Relaxed surfaces of BaPt4In4 (P42/nmc)

Miller indices refer to the conventional cell with roughly a = 6.9 Å, c = 9.0 Å. A slab's termination, or an adsorbate's site, needn't be the most stable one. Unless it was free, the lattice is the bulk crystal's, which may come from another functional.

A (001) slab (4 Ba, 16 In and 16 Pt atoms), relaxed in RPBE with the first 18 atoms held:
36
Lattice="6.9421 0 0 0 13.8841 0 0 0 24.8264" pbc="T T F"
Pt 1.736 3.847 10.808
Pt 1.736 6.566 10.808
Pt 1.736 10.789 10.808
Pt 1.736 13.508 10.808
In 0.002 1.736 11.268
In 3.469 1.736 11.268
In 0.002 8.678 11.268
In 3.469 8.678 11.268
Ba 5.207 5.207 12.413
Ba 5.207 12.149 12.413
In 1.736 0.002 13.558
In 1.736 3.469 13.558
In 1.736 6.945 13.558
In 1.736 10.411 13.558
Pt 3.847 1.736 14.019
Pt 6.566 1.736 14.019
Pt 3.847 8.678 14.019
Pt 6.566 8.678 14.019
Ba 1.736 8.678 8.271
In 3.541 5.189 9.116
In 6.872 5.189 9.116
In 3.541 12.167 9.116
In 6.872 12.167 9.116
Pt 5.207 7.318 9.478
Pt 5.207 10.037 9.478
Pt 5.207 0.337 9.671
Pt 5.207 3.134 9.671
Pt 0.357 5.149 15.248
Pt 3.114 5.149 15.248
Pt 0.357 12.206 15.248
Pt 3.114 12.206 15.248
In 5.207 6.854 15.659
In 5.207 10.502 15.659
In 5.207 3.516 15.787
In 5.207 13.839 15.787
Ba 1.736 1.736 16.571

A (001) slab (4 Ba, 16 In and 16 Pt atoms), relaxed in RPBE with the first 19 atoms held:
36
Lattice="6.9421 0 0 0 13.8841 0 0 0 24.8264" pbc="T T F"
Ba 1.736 8.678 7.021
In 3.541 5.189 7.866
In 6.872 5.189 7.866
In 3.541 12.167 7.866
In 6.872 12.167 7.866
Pt 5.207 7.318 8.228
Pt 5.207 10.037 8.228
Pt 5.207 0.337 8.421
Pt 5.207 3.134 8.421
Pt 1.736 3.847 9.558
Pt 1.736 6.566 9.558
Pt 1.736 10.789 9.558
Pt 1.736 13.508 9.558
In 0.002 1.736 10.018
In 3.469 1.736 10.018
In 0.002 8.678 10.018
In 3.469 8.678 10.018
Ba 5.207 5.207 11.163
Ba 5.207 12.149 11.163
In 1.736 3.493 12.219
In 1.736 13.862 12.219
In 1.736 6.983 12.482
In 1.736 10.372 12.482
Pt 3.87 8.678 12.729
Pt 6.543 8.678 12.729
Pt 3.837 1.736 12.783
Pt 6.576 1.736 12.783
Pt 0.355 5.087 14.009
Pt 3.116 5.087 14.009
Pt 0.355 12.268 14.009
Pt 3.116 12.268 14.009
In 5.207 6.822 14.392
In 5.207 10.533 14.392
In 5.207 3.477 14.561
In 5.207 13.878 14.561
Ba 1.736 1.736 15.279

A (001) slab (4 Ba, 16 In and 16 Pt atoms), relaxed in RPBE with the first 19 atoms held:
36
Lattice="6.9421 0 0 0 13.8841 0 0 0 24.8264" pbc="T T F"
Ba 1.736 1.736 7.006
In 5.207 3.516 7.79
In 5.207 13.839 7.79
In 5.207 6.854 7.917
In 5.207 10.502 7.917
Pt 0.357 5.149 8.329
Pt 3.114 5.149 8.329
Pt 0.357 12.206 8.329
Pt 3.114 12.206 8.329
Pt 3.847 1.736 9.558
Pt 6.566 1.736 9.558
Pt 3.847 8.678 9.558
Pt 6.566 8.678 9.558
In 1.736 0.002 10.018
In 1.736 3.469 10.018
In 1.736 6.945 10.018
In 1.736 10.411 10.018
Ba 5.207 5.207 11.163
Ba 5.207 12.149 11.163
In 3.549 8.678 12.268
In 6.864 8.678 12.268
In 0.1 1.736 12.383
In 3.371 1.736 12.383
Pt 1.736 3.927 12.706
Pt 1.736 13.429 12.706
Pt 1.736 6.631 12.814
Pt 1.736 10.724 12.814
Pt 5.207 0.338 13.874
Pt 5.207 3.133 13.874
Pt 5.207 7.316 14.117
Pt 5.207 10.039 14.117
In 3.542 5.188 14.456
In 6.871 5.188 14.456
In 3.542 12.167 14.456
In 6.871 12.167 14.456
Ba 1.736 8.678 15.303

A (001) slab with N added as an adsorbate (4 Ba, 16 In, 1 N and 16 Pt atoms), relaxed in RPBE with the first 19 atoms held:
37
Lattice="6.9421 0 0 0 13.8841 0 0 0 24.8264" pbc="T T F"
Ba 1.736 8.678 7.021
In 3.541 5.189 7.866
In 6.872 5.189 7.866
In 3.541 12.167 7.866
In 6.872 12.167 7.866
Pt 5.207 7.318 8.228
Pt 5.207 10.037 8.228
Pt 5.207 0.337 8.421
Pt 5.207 3.134 8.421
Pt 1.736 3.847 9.558
Pt 1.736 6.566 9.558
Pt 1.736 10.789 9.558
Pt 1.736 13.508 9.558
In 0.002 1.736 10.018
In 3.469 1.736 10.018
In 0.002 8.678 10.018
In 3.469 8.678 10.018
Ba 5.207 5.207 11.163
Ba 5.207 12.149 11.163
In 1.497 13.879 12.245
In 1.834 3.431 12.251
In 1.728 7.001 12.488
In 1.847 10.389 12.472
Pt 6.485 1.901 12.663
Pt 3.916 8.632 12.708
Pt 6.589 8.771 12.728
Pt 3.77 1.475 12.755
Pt 0.306 5.058 13.886
Pt 3.17 12.501 13.907
Pt 3.087 5.094 14.033
Pt 0.383 12.108 14.028
In 5.233 6.821 14.363
In 5.089 10.567 14.375
In 5.373 0.034 14.635
In 5.111 3.425 14.625
Ba 1.524 1.836 15.537
N 5.961 1.785 15.713

A (001) slab with N added as an adsorbate (4 Ba, 16 In, 1 N and 16 Pt atoms), relaxed in RPBE with the first 19 atoms held:
37
Lattice="6.9421 0 0 0 13.8841 0 0 0 24.8264" pbc="T T F"
Ba 1.736 1.736 7.006
In 5.207 3.516 7.79
In 5.207 13.839 7.79
In 5.207 6.854 7.917
In 5.207 10.502 7.917
Pt 0.357 5.149 8.329
Pt 3.114 5.149 8.329
Pt 0.357 12.206 8.329
Pt 3.114 12.206 8.329
Pt 3.847 1.736 9.558
Pt 6.566 1.736 9.558
Pt 3.847 8.678 9.558
Pt 6.566 8.678 9.558
In 1.736 0.002 10.018
In 1.736 3.469 10.018
In 1.736 6.945 10.018
In 1.736 10.411 10.018
Ba 5.207 5.207 11.163
Ba 5.207 12.149 11.163
In 6.893 8.765 12.245
In 3.484 8.552 12.324
In 3.433 1.552 12.395
In 0.159 1.911 12.469
Pt 2.079 3.892 12.664
Pt 1.586 6.576 12.7
Pt 1.592 13.428 12.707
Pt 1.83 10.729 12.795
Pt 5.057 3.289 13.782
Pt 5.364 0.352 13.865
Pt 5.395 7.12 13.906
Pt 5.131 9.893 14.095
In 6.824 12.005 14.43
In 3.6 12.214 14.377
In 0.108 4.924 14.569
In 3.465 5.343 14.636
Ba 1.4 8.456 15.522
N 1.666 5.985 15.576

A (001) slab with N added as an adsorbate (4 Ba, 16 In, 1 N and 16 Pt atoms), relaxed in RPBE with the first 19 atoms held:
37
Lattice="6.9421 0 0 0 13.8841 0 0 0 24.8264" pbc="T T F"
Ba 1.736 1.736 7.006
In 5.207 3.516 7.79
In 5.207 13.839 7.79
In 5.207 6.854 7.917
In 5.207 10.502 7.917
Pt 0.357 5.149 8.329
Pt 3.114 5.149 8.329
Pt 0.357 12.206 8.329
Pt 3.114 12.206 8.329
Pt 3.847 1.736 9.558
Pt 6.566 1.736 9.558
Pt 3.847 8.678 9.558
Pt 6.566 8.678 9.558
In 1.736 0.002 10.018
In 1.736 3.469 10.018
In 1.736 6.945 10.018
In 1.736 10.411 10.018
Ba 5.207 5.207 11.163
Ba 5.207 12.149 11.163
In 0.022 8.941 12.249
In 3.547 8.431 12.299
In 3.347 1.49 12.378
In 0.094 1.962 12.361
Pt 2.035 3.908 12.699
Pt 1.421 13.42 12.681
Pt 1.453 6.625 12.832
Pt 2.126 10.711 12.806
Pt 5.452 0.308 13.785
Pt 4.947 3.154 13.795
Pt 5.586 7.209 13.838
Pt 4.699 10.061 14.204
In 6.94 4.838 14.388
In 3.57 5.489 14.368
In 3.455 12.528 14.425
In 6.921 11.996 14.491
N 6.309 10.114 15.335
Ba 1.487 8.783 15.493

A (001) slab with C added as an adsorbate (4 Ba, 1 C, 16 In and 16 Pt atoms), relaxed in RPBE with the first 19 atoms held:
37
Lattice="6.9421 0 0 0 13.8841 0 0 0 24.8264" pbc="T T F"
Ba 1.736 8.678 7.021
In 3.541 5.189 7.866
In 6.872 5.189 7.866
In 3.541 12.166 7.866
In 6.872 12.166 7.866
Pt 5.207 7.318 8.228
Pt 5.207 10.037 8.228
Pt 5.207 0.337 8.422
Pt 5.207 3.134 8.422
Pt 1.736 3.847 9.558
Pt 1.736 6.566 9.558
Pt 1.736 10.789 9.558
Pt 1.736 13.508 9.558
In 0.002 1.736 10.018
In 3.469 1.736 10.018
In 0.002 8.678 10.018
In 3.469 8.678 10.018
Ba 5.207 5.207 11.163
Ba 5.207 12.149 11.163
In 1.736 0.105 12.234
In 1.736 3.556 12.209
In 1.736 10.37 12.438
In 1.736 6.916 12.533
Pt 3.859 8.662 12.722
Pt 6.554 8.662 12.722
Pt 3.843 1.944 12.807
Pt 6.57 1.944 12.807
Pt 0.358 12.263 13.944
Pt 3.113 12.263 13.944
Pt 3.607 4.652 14.214
Pt 6.806 4.652 14.214
In 5.207 6.857 14.35
In 5.207 10.525 14.349
In 5.207 0.026 14.4
C 1.736 4.825 14.439
Ba 1.736 1.583 15.365
In 5.207 2.874 15.54

A (001) slab with C added as an adsorbate (4 Ba, 1 C, 16 In and 16 Pt atoms), relaxed in RPBE with the first 19 atoms held:
37
Lattice="6.9421 0 0 0 13.8841 0 0 0 24.8264" pbc="T T F"
Ba 1.736 1.736 7.006
In 5.207 3.516 7.79
In 5.207 13.839 7.79
In 5.207 6.854 7.917
In 5.207 10.502 7.917
Pt 0.357 5.149 8.329
Pt 3.114 5.149 8.329
Pt 0.357 12.206 8.329
Pt 3.114 12.206 8.329
Pt 3.847 1.736 9.558
Pt 6.566 1.736 9.558
Pt 3.847 8.678 9.558
Pt 6.566 8.678 9.558
In 1.736 0.002 10.018
In 1.736 3.469 10.018
In 1.736 6.945 10.018
In 1.736 10.411 10.018
Ba 5.207 5.207 11.163
Ba 5.207 12.149 11.163
In 3.454 8.482 12.223
In 6.88 8.96 12.246
In 0.084 2.044 12.347
In 3.375 1.42 12.352
Pt 2.2 3.864 12.726
Pt 1.284 13.488 12.722
Pt 1.942 10.764 12.843
Pt 1.473 6.555 12.873
Pt 5.504 0.24 13.739
Pt 4.909 3.125 13.778
Pt 4.627 10.247 14.028
Pt 5.368 7.608 14.119
C 0.131 6.77 14.279
In 3.345 12.652 14.385
In 6.81 11.828 14.533
In 3.713 5.442 14.584
In 0.193 4.383 14.717
Ba 1.918 8.761 15.434

A (001) slab with C added as an adsorbate (4 Ba, 1 C, 16 In and 16 Pt atoms), relaxed in RPBE with the first 19 atoms held:
37
Lattice="6.9421 0 0 0 13.8841 0 0 0 24.8264" pbc="T T F"
Ba 1.736 1.736 7.006
In 5.207 3.516 7.79
In 5.207 13.839 7.79
In 5.207 6.854 7.917
In 5.207 10.502 7.917
Pt 0.357 5.149 8.329
Pt 3.114 5.149 8.329
Pt 0.357 12.206 8.329
Pt 3.114 12.206 8.329
Pt 3.847 1.736 9.558
Pt 6.566 1.736 9.558
Pt 3.847 8.678 9.558
Pt 6.566 8.678 9.558
In 1.736 0.002 10.018
In 1.736 3.469 10.018
In 1.736 6.945 10.018
In 1.736 10.411 10.018
Ba 5.207 5.207 11.163
Ba 5.207 12.149 11.163
In 6.923 8.522 12.256
In 3.471 8.848 12.26
In 0.091 1.429 12.35
In 3.39 2.046 12.352
Pt 1.306 3.848 12.708
Pt 2.188 13.497 12.709
Pt 1.917 6.589 12.875
Pt 1.516 10.764 12.866
Pt 4.917 0.255 13.718
Pt 5.495 3.207 13.739
Pt 4.545 7.297 14.298
Pt 5.832 10.151 14.291
In 3.376 4.741 14.372
In 6.768 5.517 14.437
In 3.635 11.816 14.425
In 0.133 12.666 14.382
C 5.622 8.536 15.253
Ba 1.753 8.647 15.483

A (001) slab (4 Ba, 16 In and 16 Pt atoms), relaxed in RPBE with the first 19 atoms held:
36
Lattice="6.9421 0 0 0 13.8841 0 0 0 24.8264" pbc="T T F"
Ba 1.736 1.736 7.006
In 5.207 3.516 7.79
In 5.207 13.839 7.79
In 5.207 6.854 7.917
In 5.207 10.502 7.917
Pt 0.357 5.149 8.329
Pt 3.114 5.149 8.329
Pt 0.357 12.206 8.329
Pt 3.114 12.206 8.329
Pt 3.847 1.736 9.558
Pt 6.566 1.736 9.558
Pt 3.847 8.678 9.558
Pt 6.566 8.678 9.558
In 1.736 0.002 10.018
In 1.736 3.469 10.018
In 1.736 6.945 10.018
In 1.736 10.411 10.018
Ba 5.207 5.207 11.163
Ba 5.207 12.149 11.163
In 6.891 8.608 12.264
In 3.532 8.752 12.257
In 0.107 1.496 12.373
In 3.371 1.98 12.375
Pt 1.409 3.883 12.734
Pt 2.067 13.479 12.738
Pt 1.789 6.59 12.794
Pt 1.695 10.773 12.79
Pt 4.997 0.29 13.766
Pt 5.427 3.184 13.768
Pt 4.961 7.326 14.127
Pt 5.442 10.019 14.128
In 3.485 4.991 14.322
In 6.929 12.354 14.318
In 6.817 5.413 14.53
In 3.606 11.951 14.533
Ba 1.761 8.68 15.286

A (001) slab (4 Ba, 16 In and 16 Pt atoms), relaxed in RPBE with the first 19 atoms held:
36
Lattice="6.9421 0 0 0 13.8841 0 0 0 24.8264" pbc="T T F"
Ba 1.736 8.678 7.021
In 3.541 5.189 7.866
In 6.872 5.189 7.866
In 3.541 12.166 7.866
In 6.872 12.166 7.866
Pt 5.207 7.318 8.228
Pt 5.207 10.037 8.228
Pt 5.207 0.337 8.422
Pt 5.207 3.134 8.422
Pt 1.736 3.847 9.558
Pt 1.736 6.566 9.558
Pt 1.736 10.789 9.558
Pt 1.736 13.508 9.558
In 0.002 1.736 10.018
In 3.469 1.736 10.018
In 0.002 8.678 10.018
In 3.469 8.678 10.018
Ba 5.207 5.207 11.163
Ba 5.207 12.149 11.163
In 1.736 3.495 12.218
In 1.736 13.861 12.218
In 1.736 6.992 12.484
In 1.736 10.366 12.482
Pt 3.874 8.679 12.719
Pt 6.539 8.679 12.719
Pt 3.837 1.736 12.785
Pt 6.576 1.736 12.785
Pt 0.357 5.095 14.01
Pt 3.114 5.095 14.01
Pt 0.357 12.262 14.011
Pt 3.114 12.262 14.011
In 5.207 6.83 14.38
In 5.207 10.527 14.382
In 5.207 3.478 14.546
In 5.207 13.878 14.545
Ba 1.736 1.734 15.272

A (001) slab with CO added as an adsorbate (4 Ba, 1 C, 16 In, 1 O and 16 Pt atoms), relaxed in RPBE with the first 19 atoms held:
38
Lattice="6.9421 0 0 0 13.8841 0 0 0 24.8264" pbc="T T F"
Ba 1.736 1.736 7.006
In 5.207 3.516 7.79
In 5.207 13.839 7.79
In 5.207 6.854 7.917
In 5.207 10.502 7.917
Pt 0.357 5.149 8.329
Pt 3.114 5.149 8.329
Pt 0.357 12.206 8.329
Pt 3.114 12.206 8.329
Pt 3.847 1.736 9.558
Pt 6.566 1.736 9.558
Pt 3.847 8.678 9.558
Pt 6.566 8.678 9.558
In 1.736 0.002 10.018
In 1.736 3.469 10.018
In 1.736 6.945 10.018
In 1.736 10.411 10.018
Ba 5.207 5.207 11.163
Ba 5.207 12.149 11.163
In 3.511 8.679 12.34
In 6.774 8.675 12.265
In 0.082 1.726 12.396
In 3.323 1.746 12.363
Pt 1.7 3.94 12.69
Pt 1.727 13.415 12.688
Pt 1.655 6.658 12.821
Pt 1.654 10.694 12.825
Pt 5.143 0.359 13.867
Pt 5.161 3.114 13.866
In 6.845 5.129 14.436
In 3.525 5.217 14.357
Pt 5.25 7.325 14.381
Pt 5.291 10.043 14.39
In 3.531 12.123 14.364
In 6.86 12.254 14.432
Ba 1.364 8.672 15.45
C 4.656 8.689 15.769
O 3.902 8.697 16.726

A (001) slab with CO added as an adsorbate (4 Ba, 1 C, 16 In, 1 O and 16 Pt atoms), relaxed in RPBE with the first 19 atoms held:
38
Lattice="6.9421 0 0 0 13.8841 0 0 0 24.8264" pbc="T T F"
Ba 1.736 8.678 7.021
In 3.541 5.189 7.866
In 6.872 5.189 7.866
In 3.541 12.166 7.866
In 6.872 12.166 7.866
Pt 5.207 7.318 8.228
Pt 5.207 10.037 8.228
Pt 5.207 0.337 8.422
Pt 5.207 3.134 8.422
Pt 1.736 3.847 9.558
Pt 1.736 6.566 9.558
Pt 1.736 10.789 9.558
Pt 1.736 13.508 9.558
In 0.002 1.736 10.018
In 3.469 1.736 10.018
In 0.002 8.678 10.018
In 3.469 8.678 10.018
Ba 5.207 5.207 11.163
Ba 5.207 12.149 11.163
In 1.767 13.826 12.2
In 1.702 3.495 12.301
In 1.806 6.911 12.45
In 1.706 10.309 12.483
Pt 6.574 8.536 12.729
Pt 3.885 8.677 12.706
Pt 3.827 1.73 12.791
Pt 6.593 1.678 12.799
Pt 3.131 12.187 13.985
Pt 0.364 12.256 13.986
Pt 3.047 5.049 14.28
Pt 0.336 5.278 14.275
In 5.243 3.516 14.392
In 5.086 6.843 14.416
In 5.264 10.467 14.357
In 5.188 13.832 14.537
Ba 1.751 1.318 15.376
C 1.64 4.617 15.693
O 1.585 3.907 16.672

A (001) slab with CO added as an adsorbate (4 Ba, 1 C, 16 In, 1 O and 16 Pt atoms), relaxed in RPBE with the first 19 atoms held:
38
Lattice="6.9421 0 0 0 13.8841 0 0 0 24.8264" pbc="T T F"
Ba 1.736 8.678 7.021
In 3.541 5.189 7.866
In 6.872 5.189 7.866
In 3.541 12.166 7.866
In 6.872 12.166 7.866
Pt 5.207 7.318 8.228
Pt 5.207 10.037 8.228
Pt 5.207 0.337 8.422
Pt 5.207 3.134 8.422
Pt 1.736 3.847 9.558
Pt 1.736 6.566 9.558
Pt 1.736 10.789 9.558
Pt 1.736 13.508 9.558
In 0.002 1.736 10.018
In 3.469 1.736 10.018
In 0.002 8.678 10.018
In 3.469 8.678 10.018
Ba 5.207 5.207 11.163
Ba 5.207 12.149 11.163
In 1.636 0.009 12.204
In 1.982 3.47 12.242
In 1.671 10.439 12.414
In 1.847 7.044 12.469
Pt 3.945 1.486 12.732
Pt 6.582 8.581 12.742
Pt 3.92 8.988 12.664
Pt 6.681 2.079 12.889
Pt 3.272 12.317 13.881
Pt 3.135 5.206 13.992
Pt 0.529 12.246 14.127
In 5.01 7.046 14.374
In 5.361 10.576 14.44
In 5.415 0 14.544
In 4.93 3.348 14.669
Pt 0.616 4.061 14.701
Ba 1.879 1.178 15.447
C 0.802 4.952 16.327
O 0.909 5.474 17.364

A (001) slab (4 Ba, 16 In and 16 Pt atoms), relaxed in RPBE with the first 19 atoms held:
36
Lattice="6.9421 0 0 0 13.8841 0 0 0 24.8264" pbc="T T F"
Ba 1.736 1.736 7.006
In 5.207 3.516 7.79
In 5.207 13.839 7.79
In 5.207 6.854 7.917
In 5.207 10.502 7.917
Pt 0.357 5.149 8.329
Pt 3.114 5.149 8.329
Pt 0.357 12.206 8.329
Pt 3.114 12.206 8.329
Pt 3.847 1.736 9.558
Pt 6.566 1.736 9.558
Pt 3.847 8.678 9.558
Pt 6.566 8.678 9.558
In 1.736 0.002 10.018
In 1.736 3.469 10.018
In 1.736 6.945 10.018
In 1.736 10.411 10.018
Ba 5.207 5.207 11.163
Ba 5.207 12.149 11.163
In 3.558 8.682 12.248
In 6.871 8.673 12.285
In 0.106 1.723 12.382
In 3.368 1.747 12.392
Pt 1.716 3.928 12.706
Pt 1.749 13.426 12.705
Pt 1.741 6.625 12.807
Pt 1.735 10.729 12.808
Pt 5.204 0.342 13.877
Pt 5.225 3.13 13.875
Pt 5.173 7.323 14.139
Pt 5.201 10.031 14.139
In 3.54 5.169 14.439
In 6.865 5.215 14.447
In 3.547 12.163 14.45
In 6.872 12.162 14.436
Ba 1.881 8.676 15.298

A (001) slab with H added as an adsorbate (4 Ba, 1 H, 16 In and 16 Pt atoms), relaxed in RPBE with the first 19 atoms held:
37
Lattice="6.9421 0 0 0 13.8841 0 0 0 24.8264" pbc="T T F"
Ba 1.736 8.678 7.021
In 3.541 5.189 7.866
In 6.872 5.189 7.866
In 3.541 12.166 7.866
In 6.872 12.166 7.866
Pt 5.207 7.318 8.228
Pt 5.207 10.037 8.228
Pt 5.207 0.337 8.422
Pt 5.207 3.134 8.422
Pt 1.736 3.847 9.558
Pt 1.736 6.566 9.558
Pt 1.736 10.789 9.558
Pt 1.736 13.508 9.558
In 0.002 1.736 10.018
In 3.469 1.736 10.018
In 0.002 8.678 10.018
In 3.469 8.678 10.018
Ba 5.207 5.207 11.163
Ba 5.207 12.149 11.163
In 1.527 0.045 12.216
In 1.956 3.513 12.218
In 1.722 6.939 12.469
In 1.796 10.358 12.511
Pt 3.898 8.642 12.717
Pt 6.571 8.638 12.735
Pt 3.838 1.486 12.779
Pt 6.581 2.14 12.792
Pt 3.228 12.468 13.837
Pt 3.083 5.217 14.096
Pt 0.46 12.19 14.065
Pt 0.347 4.699 14.212
In 5.19 10.56 14.319
In 5.313 6.761 14.381
In 5.432 0.051 14.529
In 4.951 3.39 14.668
Ba 1.687 1.783 15.318
H 0.546 5.724 15.43

A (001) slab with H added as an adsorbate (4 Ba, 1 H, 16 In and 16 Pt atoms), relaxed in RPBE with the first 19 atoms held:
37
Lattice="6.9421 0 0 0 13.8841 0 0 0 24.8264" pbc="T T F"
Ba 1.736 8.678 7.021
In 3.541 5.189 7.866
In 6.872 5.189 7.866
In 3.541 12.166 7.866
In 6.872 12.166 7.866
Pt 5.207 7.318 8.228
Pt 5.207 10.037 8.228
Pt 5.207 0.337 8.422
Pt 5.207 3.134 8.422
Pt 1.736 3.847 9.558
Pt 1.736 6.566 9.558
Pt 1.736 10.789 9.558
Pt 1.736 13.508 9.558
In 0.002 1.736 10.018
In 3.469 1.736 10.018
In 0.002 8.678 10.018
In 3.469 8.678 10.018
Ba 5.207 5.207 11.163
Ba 5.207 12.149 11.163
In 1.497 0.04 12.215
In 1.961 3.516 12.228
In 1.708 6.925 12.443
In 1.794 10.338 12.521
Pt 3.886 8.598 12.722
Pt 6.559 8.623 12.737
Pt 3.807 1.478 12.791
Pt 6.56 2.129 12.783
Pt 3.203 12.463 13.826
Pt 0.28 4.664 14.134
Pt 0.429 12.168 14.052
Pt 2.998 5.26 14.205
In 5.154 10.54 14.309
In 5.305 6.721 14.382
In 5.408 0.038 14.532
In 4.88 3.4 14.634
H 1.346 5.494 15.153
Ba 1.658 1.746 15.323

A (001) slab with H added as an adsorbate (4 Ba, 1 H, 16 In and 16 Pt atoms), relaxed in RPBE with the first 19 atoms held:
37
Lattice="6.9421 0 0 0 13.8841 0 0 0 24.8264" pbc="T T F"
Ba 1.736 1.736 7.006
In 5.207 3.516 7.79
In 5.207 13.839 7.79
In 5.207 6.854 7.917
In 5.207 10.502 7.917
Pt 0.357 5.149 8.329
Pt 3.114 5.149 8.329
Pt 0.357 12.206 8.329
Pt 3.114 12.206 8.329
Pt 3.847 1.736 9.558
Pt 6.566 1.736 9.558
Pt 3.847 8.678 9.558
Pt 6.566 8.678 9.558
In 1.736 0.002 10.018
In 1.736 3.469 10.018
In 1.736 6.945 10.018
In 1.736 10.411 10.018
Ba 5.207 5.207 11.163
Ba 5.207 12.149 11.163
In 3.57 8.688 12.303
In 6.838 8.706 12.268
In 0.107 1.725 12.405
In 3.359 1.702 12.39
Pt 1.755 3.918 12.692
Pt 1.724 13.395 12.687
Pt 1.725 6.635 12.817
Pt 1.742 10.695 12.834
Pt 5.205 0.284 13.877
Pt 5.185 3.066 13.906
Pt 5.25 7.245 14.083
In 6.888 5.106 14.43
In 3.538 5.163 14.429
In 3.545 12.109 14.415
In 6.865 12.113 14.414
Pt 5.214 9.902 14.522
Ba 1.608 8.637 15.338
H 5.22 10.226 16.094
